Relaxed point defects in SrPdIn (Pnma)

Each is one defect in a periodic cell, named by the atoms that it adds and removes. Nearby atoms may have rearranged, and its site needn't be the most stable one. Unless it was free, the lattice is the bulk crystal's, which may come from another functional.

One interstitial H atom (HIn8Pd8Sr8), relaxed in r2SCAN with the lattice free:
25
Lattice="7.6359 4.5969 -0.0131 -15.2718 0 0.0261 -7.6506 -9.1939 8.5743" pbc="T T T"
In -4.934 3.454 0.476
In 2.714 3.454 0.568
Pd -2.117 3.454 1.004
Pd 5.473 3.454 1.018
Sr -7.4 1.141 1.542
Sr 0.235 1.17 1.529
Sr 4.072 1.138 2.753
Sr -3.564 1.173 2.766
Pd -5.95 -1.143 3.244
Pd -13.575 -1.143 3.283
H -11.893 -1.143 3.405
In -1.045 -1.143 3.692
In -8.731 -1.143 3.761
In -6.562 -3.419 4.848
In -14.198 -3.464 4.861
Pd -1.697 -3.444 5.348
Pd -9.333 -3.44 5.361
Sr -11.681 -5.74 5.788
Sr -19.325 -5.74 5.881
Sr -7.893 -5.74 7.032
Sr -15.55 -5.74 7.076
Pd -20.791 -8.032 7.549
Pd -13.156 -8.045 7.536
In -18.005 -8.043 8.046
In -10.369 -8.034 8.033
